Relaxed structures: amorphous Ge31Ga13Se42.6Te13.4

A learned potential made each cell by melting and quenching, and set its density. DFT then relaxed only the atoms.

A cell of the glass (Ga10Ge25Se34Te11), relaxed in r2SCAN-D3:
80
Lattice="13.1829 0 0 0 13.1829 0 0 0 13.1829" pbc="T T T"
Ge 7.512 0.251 0.238
Te 4.719 6.654 0.487
Ga 1.06 1.476 0.587
Se 12.456 10.58 0.59
Se 8.586 2.224 0.748
Se 1.835 3.767 0.711
Ge 11.562 8.203 0.683
Se 8.472 8.829 1.178
Ge 6.036 9.303 1.379
Ge 2.448 7.424 1.53
Ge 10.58 12.045 1.45
Se 2.672 0.036 1.749
Se 12.214 1.04 1.707
Se 5.023 3.087 2.02
Se 2.689 9.672 2.201
Te 6.231 12.285 2.211
Te 8.018 5.236 2.565
Ge 0.437 4.407 2.809
Ge 7.392 2.592 2.915
Ge 0.471 10.62 2.895
Ge 5.18 5.535 3.054
Ga 3.648 1.752 3.4
Se 2.153 6.085 3.467
Se 6.01 8.467 3.761
Ga 13.171 0.668 4.029
Se 12.708 8.611 3.98
Se 9.42 10.719 4.047
Se 1.504 2.606 4.303
Ge 4.677 10.471 4.563
Ge 7.212 13.169 4.698
Se 10.961 0.778 4.923
Se 11.034 5.502 5.06
Se 4.73 0.622 5.246
Ge 8.523 5.704 5.19
Se 1.32 12.183 5.262
Ge 7.974 9.083 5.403
Ge 10.552 11.792 5.793
Se 4.145 5.101 6.046
Ge 0.834 8.804 5.972
Se 7.858 3.473 6.085
Se 6.557 11.057 6.235
Ge 3.369 9.067 6.283
Ge 12.224 10.297 6.909
Ge 11.457 6.65 7.049
Se 0.607 6.831 7.315
Se 12.185 2.238 7.414
Ge 6.071 4.249 7.457
Ge 4.164 6.982 7.496
Ge 5.193 1.604 7.602
Se 10.446 8.754 7.582
Ga 1.857 12.652 7.574
Te 6.841 6.979 7.68
Te 9.046 12.51 7.863
Se 2.676 1.76 7.994
Te 3.106 10.433 8.54
Ge 11.166 0.524 8.758
Te 10.243 5.22 8.979
Te 12.937 11.759 9.087
Ge 12.07 3.398 9.464
Se 5.994 12.997 9.8
Se 0.993 4.407 10.186
Te 3.844 6.84 10.264
Ga 6.432 7.135 10.3
Se 7.172 9.493 10.336
Ga 5.124 10.827 10.32
Ga 2.606 2.456 10.353
Se 11.034 1.762 10.828
Te 4.896 3.296 11.227
Ga 9.879 6.284 11.446
Se 10.751 8.56 11.422
Se 1.575 0.572 11.548
Se 7.599 5.745 11.789
Ge 5.62 0.882 11.881
Ga 8.724 9.745 12.228
Se 3.713 10.575 12.232
Se 9.315 12.158 12.254
Ga 0.32 5.063 12.517
Ge 3.632 12.868 12.718
Se 0.822 7.437 12.886
Te 11.06 4.637 13.08

A cell of the glass (Ga10Ge25Se34Te11), relaxed in r2SCAN-D3:
80
Lattice="13.1829 0 0 0 13.1829 0 0 0 13.1829" pbc="T T T"
Ge 10.302 2.991 0.104
Ge 6.73 10.101 0.24
Ga 7.437 0.74 0.438
Ge 0.379 1.844 0.351
Se 4.788 4.913 0.459
Te 4.196 11.033 0.641
Ge 11.319 8.383 0.776
Ge 9.987 11.849 0.816
Ga 0.348 11.688 1.157
Te 0.787 9.102 1.267
Te 0.865 4.65 1.416
Se 7.253 2.719 1.738
Se 6.431 8.101 1.775
Se 7.752 11.889 1.817
Ge 4.37 0.726 2.184
Ga 3.277 5.176 2.339
Se 10.93 2.893 2.386
Ge 11.544 5.318 2.495
Se 11.528 12.027 2.512
Se 1.898 12.855 2.731
Se 2.946 7.212 3.399
Ge 3.633 10.921 3.417
Te 3.992 3.052 3.698
Ge 1.469 1.993 4.046
Ge 4.99 8.307 4.044
Te 9.693 7.73 4.068
Se 5.167 12.637 4.133
Se 12.793 5.232 4.729
Se 0.27 9.136 5.096
Ge 11.884 7.422 5.391
Te 5.937 5.983 5.545
Se 9.196 4.08 5.784
Se 7.085 10.021 5.83
Se 2.613 1.004 6.005
Ga 8.469 6.436 5.974
Se 12.057 1.615 6.136
Se 10.538 11.194 6.281
Se 8.163 0.591 6.426
Ga 11.523 3.963 6.46
Se 3.378 8.648 6.784
Se 2.649 4.878 7.118
Ga 12.625 10.238 7.091
Ge 7.488 2.872 7.286
Ge 0.753 0.859 7.429
Ga 5.376 9.84 7.415
Ga 8.78 10.02 7.481
Ge 4.245 6.567 7.589
Ge 11.524 7.106 7.817
Ge 10.166 0.001 7.883
Ge 3.738 2.798 7.898
Se 4.582 12.018 8.144
Te 9.005 7.444 8.351
Se 0.576 11.929 8.368
Se 12.163 4.961 8.501
Ge 6.72 0.208 8.559
Se 12.552 8.792 9.015
Se 1.577 2.093 9.346
Se 8.778 2.873 9.444
Se 6.294 9.014 9.58
Te 8.447 11.577 9.599
Se 5.21 4.102 10.034
Ge 4.527 7.403 10.101
Te 2.653 9.326 10.521
Ge 4.861 11.036 10.499
Ge 2.547 0.221 10.92
Se 2.027 5.812 10.851
Ge 6.992 2.794 10.977
Te 12.229 3.125 11.494
Se 6.014 0.721 11.69
Ga 3.458 4.162 11.722
Te 0.116 12.575 11.92
Se 11.402 6.867 12.05
Ga 0.118 5.486 12.241
Se 7.949 6.195 12.425
Se 10.256 10.106 12.476
Se 9.717 0.678 12.554
Se 2.784 2.042 12.676
Ge 5.604 7.023 12.83
Ge 7.99 3.893 12.946
Ge 3.116 8.644 13.1

A cell of the glass (Ga10Ge24Se33Te10), relaxed in r2SCAN-D3:
77
Lattice="13.0055 0 0 0 13.0055 0 0 0 13.0055" pbc="T T T"
Se 8.442 0.826 0.135
Se 9.613 4.544 0.631
Ge 8.492 11.395 0.776
Ga 7.132 4.624 1.014
Se 12.88 6.483 1.122
Se 9.732 8.685 1.061
Te 1.812 11.345 1.313
Se 6.811 6.996 1.514
Ge 10.593 6.557 1.62
Se 3.1 5.72 1.669
Te 3.75 1.761 2.147
Ge 9.003 1.258 2.477
Se 11.179 12.216 2.495
Ge 12.728 10.039 2.561
Ge 4.81 6.736 2.862
Se 7.149 12.687 3.139
Se 7.155 3.63 3.196
Ga 2.695 3.921 3.233
Ge 1.832 0.14 3.373
Se 0.378 3.473 3.35
Ge 12.89 5.788 3.433
Se 4.465 8.922 3.662
Se 10.55 6.066 3.923
Ge 5.235 1.375 4.376
Se 3.913 12.135 4.446
Ge 5.799 5.202 4.468
Se 1.218 7.284 4.651
Ge 11.266 11.955 4.815
Te 0.497 10.778 5.268
Se 10.845 1.294 5.435
Ga 7.659 11.911 5.353
Te 3.832 4.037 5.617
Se 9.564 10.402 5.561
Te 7.219 6.812 5.893
Ge 5.323 8.592 5.898
Ge 12.29 8.215 5.95
Ge 8.731 0.702 6.604
Se 0.242 4.458 6.709
Ge 5.944 10.849 6.705
Ge 3.601 11.673 6.837
Te 7.474 2.892 7.023
Ga 11.843 2.693 7.281
Se 3.544 7.802 7.313
Se 3.482 0.854 7.731
Se 9.898 5.96 7.925
Ge 9.704 3.64 8.057
Ge 2.305 9.909 8.247
Ge 9.748 10.373 8.252
Ga 12.261 5.798 8.409
Se 12.961 8.06 8.351
Ge 12.286 12.141 8.522
Se 7.127 9.795 8.617
Se 9.555 12.855 8.684
Ge 4.848 6.133 8.932
Se 0.041 1.485 8.974
Se 3.124 4.425 9.223
Ga 3.841 12.899 9.871
Se 3.78 10.536 10.126
Se 6.341 0.312 10.205
Se 9.405 2.881 10.382
Te 8.277 7.121 10.619
Ge 7.088 11.11 10.662
Ga 11.863 2.553 10.842
Se 12.311 5.045 10.8
Te 0.066 11.08 10.788
Ga 9.878 5.098 11.268
Te 3.991 7.247 11.318
Se 9.472 10.976 11.258
Se 2.905 1.238 11.617
Ge 3.276 4.532 11.656
Ge 10.447 8.652 11.67
Te 5.983 3.642 11.896
Ga 6.323 7.844 12.282
Ga 0.909 12.987 12.344
Ge 5.58 0.999 12.67
Se 6.142 10.322 12.711
Se 12.287 1.62 12.95

A cell of the glass (Ga10Ge24Se33Te11), relaxed in r2SCAN-D3:
78
Lattice="13.0751 0 0 0 13.0751 0 0 0 13.0751" pbc="T T T"
Ga 7.209 12.319 0.033
Se 4.787 9.283 0.08
Se 12.41 2.252 0.369
Se 8.95 0.859 0.467
Se 11.361 6.045 0.58
Te 12.137 11.817 0.678
Ga 10.515 9.766 0.934
Ge 3.972 3.668 1.264
Te 1.936 5.366 1.372
Ge 3.315 0.205 1.646
Se 5.835 12.872 1.899
Se 2.95 11.047 2.783
Se 9.883 9.208 3.155
Te 11.69 13.017 3.187
Te 0.942 2.653 3.463
Se 8.693 3.003 3.482
Te 5.032 4.568 3.637
Ge 6.442 2.254 4.133
Se 6.032 9.295 4.19
Se 2.672 7.265 4.313
Ge 5.001 11.608 4.28
Ga 10.421 11.121 4.46
Ge 1.257 11.081 4.595
Se 12.219 6.438 4.659
Ga 2.935 3.527 4.929
Ge 9.925 1.657 4.958
Te 8.364 6.385 5.067
Ge 1.175 0.615 5.244
Se 8.492 12.52 5.151
Ge 0.711 8.297 5.341
Ge 4.192 8.666 5.43
Se 3.559 1.245 5.593
Ge 12.747 4.033 5.709
Se 3.071 10.58 6.332
Ge 10.542 6.693 6.411
Ge 6.449 3.124 6.527
Se 11.604 10.429 6.607
Se 1.832 4.475 6.804
Ge 6.893 5.515 7.028
Se 8.59 2.396 7.392
Ge 8.117 0.051 7.487
Te 12.889 1.352 7.577
Te 4.706 7.02 7.556
Ga 4.83 1.63 7.677
Se 5.87 12.532 7.673
Se 11.064 4.824 7.829
Ga 10.23 8.741 7.813
Te 7.809 9.592 7.768
Te 1.145 7.595 8.148
Ga 11.645 12.208 8.239
Se 7.84 5.875 9.203
Ga 12.276 6.281 9.264
Ge 6.602 7.908 9.278
Se 9.538 12.565 9.285
Se 3.343 1.935 9.589
Se 3.644 10.191 9.555
Ga 1.349 9.54 9.858
Ge 1.03 0.987 10.087
Se 13.044 11.516 10.133
Se 10.699 7.826 10.262
Se 0.406 4.695 10.662
Se 4.005 5.97 10.835
Se 9.879 3.457 11.002
Se 5.967 12.571 11.051
Se 6.424 3.17 11.235
Ge 4.171 11.019 11.664
Ge 4.537 1.509 11.815
Ge 6.562 8.378 11.853
Ge 10.96 0.783 11.999
Ga 1.966 6.126 12.027
Se 1.085 8.454 12.124
Te 8.545 10.187 12.224
Ge 11.744 4.155 12.258
Ge 11.748 8.099 12.501
Se 2.446 12.32 12.526
Ge 5.32 4.977 12.569
Se 7.288 6.399 12.936
Ge 8.303 3.278 12.973

A cell of the glass (Ga10Ge24Se33Te10), relaxed in r2SCAN-D3:
77
Lattice="13.0055 0 0 0 13.0055 0 0 0 13.0055" pbc="T T T"
Ga 8.977 10.535 0.142
Se 1.018 2.151 0.278
Se 12.568 5.993 0.483
Ga 1.393 4.535 0.718
Se 6.098 7.729 1.002
Se 10.179 8.688 1.01
Se 4.415 0.798 1.37
Se 7.146 11.376 1.515
Te 2.499 8.971 1.738
Ge 1.325 11.487 1.728
Ge 8.283 6.87 1.911
Ge 12.345 1.739 2.101
Ge 10.953 12.639 2.304
Te 5.769 4.577 2.545
Ga 6.459 9.307 2.718
Se 10.963 3.704 2.785
Se 8.095 1.474 2.927
Ge 5.642 1.995 3.023
Se 1.905 4.843 3.131
Se 12.435 10.993 3.174
Ge 8.686 12.039 3.347
Ge 1.68 7.291 3.493
Se 1.105 1.607 3.789
Se 8.133 8.285 3.973
Ga 12.604 4.934 4.1
Ge 3.129 12.489 4.094
Se 12.416 7.325 4.17
Se 4.988 10.474 4.494
Ge 9.449 2.873 4.693
Se 4.459 1.389 4.967
Ge 7.132 11.717 5.337
Se 10.706 0.73 5.496
Te 3.436 7.411 5.593
Ge 12.927 1.772 5.834
Se 6.398 4.16 5.818
Se 12.465 4.006 6.306
Se 9.549 6.472 6.359
Se 0.853 10.231 6.394
Ge 2.281 12.086 6.491
Se 7.147 0.802 6.717
Ge 5.452 9.272 6.77
Ga 4.763 5.491 6.961
Se 7.952 10.12 6.999
Ge 7.847 5.234 7.329
Ge 1.394 6.402 7.325
Ga 9.415 0.985 7.593
Se 0.987 0.824 7.684
Se 2.854 4.291 7.789
Ge 11.372 6.561 8.092
Se 11.112 9.121 8.213
Te 4.208 11.305 8.252
Se 6.256 6.507 8.552
Te 9.365 3.415 8.679
Ga 0.47 9.734 8.722
Ge 6.003 0.279 8.934
Ge 7.85 11.516 9.069
Se 10.035 12.488 9.292
Te 1.75 7.665 9.636
Se 0.138 3.957 9.966
Ga 2.604 3.991 10.197
Se 9.995 6.378 10.309
Ge 10.463 8.799 10.528
Te 0.966 11.59 10.481
Te 3.34 1.525 10.645
Te 7.824 9.599 10.905
Ga 8.369 3.036 11.147
Ge 12.514 1.771 11.165
Ga 11.637 5.043 11.557
Se 7.31 1.012 11.824
Se 7.273 5.077 11.753
Te 3.348 5.601 12.182
Se 10.509 3.012 12.318
Ge 5.186 1.893 12.421
Ge 12.091 8.621 12.395
Ge 12.802 10.994 12.704
Se 10.628 12.341 12.832
Ge 5.478 4.238 12.995

A cell of the glass (Ga10Ge24Se33Te10), relaxed in r2SCAN-D3:
77
Lattice="13.0055 0 0 0 13.0055 0 0 0 13.0055" pbc="T T T"
Te 0.83 11.083 0.173
Ga 2.16 8.858 0.568
Se 9.736 12.442 0.859
Se 4.601 5.133 1.165
Ge 3.525 1.598 1.252
Te 7.669 8.721 1.391
Te 1.149 2.932 1.848
Ge 2.505 12.243 1.766
Te 4.06 10.007 2.042
Se 7.816 2.734 2.102
Se 1.173 7.135 2.069
Te 10.291 6.059 2.277
Ga 2.574 5.161 2.441
Ga 8.694 10.852 2.392
Ga 5.746 3.96 2.886
Se 6.797 12.134 3.318
Ge 9.078 4.179 3.717
Ge 8.477 7.63 3.822
Se 10.435 10.07 3.754
Ga 8.006 1.138 3.966
Te 4.32 1.916 3.966
Te 1.193 12.257 4.075
Ge 1.657 1.814 4.171
Se 10.399 0.763 4.334
Ge 1.885 7.883 4.355
Te 6.91 5.459 4.683
Se 3.063 5.63 4.833
Se 12.594 7.901 5.045
Ge 3.165 10.046 5.449
Te 5.843 8.695 5.629
Ge 6.502 11.245 5.594
Ga 10.342 11.591 5.565
Se 0.321 2.872 5.781
Ge 9.859 2.765 5.851
Se 7.483 2.13 6.015
Se 4.609 12.454 6.396
Ga 2.187 4.134 6.617
Ge 12.887 9.186 7.029
Se 12.194 11.456 7.033
Se 8.351 11.578 7.094
Se 3.896 2.742 7.437
Ge 12.146 5.832 7.39
Se 2.194 9.258 7.564
Ge 7.356 9.223 7.904
Se 1.59 5.723 8.343
Se 8.759 5.672 8.33
Se 11.659 7.941 8.624
Ge 4.934 12.207 8.772
Se 9.828 2.337 8.881
Ge 6.666 4.399 9.102
Se 6.412 1.012 9.237
Ge 10.782 4.536 9.202
Ga 2.726 1.744 9.282
Se 5.513 10.004 9.342
Se 0.278 2.178 9.478
Se 5.802 6.806 9.683
Se 2.809 12.413 9.668
Ge 8.196 7.574 9.824
Ga 1.204 4.287 10.213
Se 11.439 12.446 10.515
Se 8.327 10.758 11.009
Ge 9.058 2.017 11.112
Ga 5.579 2.021 11.261
Se 3.352 2.95 11.312
Se 7.359 3.749 11.566
Se 2.769 7.784 11.55
Ge 11.008 4.921 11.674
Ge 12.85 1.02 11.762
Ge 10.495 10.876 12.035
Ge 8.077 12.902 12.046
Se 0.325 5.347 12.101
Ge 5.04 7.372 12.131
Te 11.417 8.489 12.501
Se 10.822 2.659 12.623
Ge 9.377 6.714 12.603
Ge 5.731 9.877 12.897
Se 5.934 0.36 12.983
